Relaxed structures: Fm-3m Ag(111) on Fm-3m YN(100)

5 cells of Ag(111) on 3 of YN(100), with [1-21] along [001]; the film is strained by +1.6% and −2.3% in the plane and +0.4% along its normal. The learned potential PET-MAD placed the film on the substrate, for up to three pairs of terminations. DFT then relaxed up to 6 Å on each side of the interface, with the rest of the substrate held and the rest of the film rigid, and the same atoms of each slab alone.

The strained slab of Fm-3m Ag(111) alone (Ag25), relaxed in r2SCAN+rVV10:
25
Lattice="3.4554 3.4554 0 -6.9108 3.4554 0 0 0 23.04" pbc="T T F"
Ag -0.313 0.371 6.799
Ag -2.388 2.445 6.796
Ag 0.378 3.134 6.8
Ag -4.458 4.515 6.796
Ag -1.695 5.208 6.798
Ag 0.87 1.553 9.169
Ag -3.969 2.935 9.169
Ag -1.205 3.626 9.169
Ag 1.559 4.319 9.168
Ag -3.278 5.699 9.169
Ag -0.706 2.055 11.52
Ag 2.059 2.746 11.52
Ag -5.543 3.437 11.52
Ag -2.779 4.128 11.52
Ag -0.015 4.819 11.52
Ag -0.216 0.473 13.87
Ag -2.289 2.546 13.87
Ag 0.475 3.238 13.87
Ag -4.362 4.62 13.87
Ag -1.598 5.311 13.87
Ag -1.804 0.963 16.244
Ag 0.961 1.654 16.244
Ag -3.877 3.037 16.244
Ag -1.112 3.728 16.244
Ag -3.186 5.801 16.244
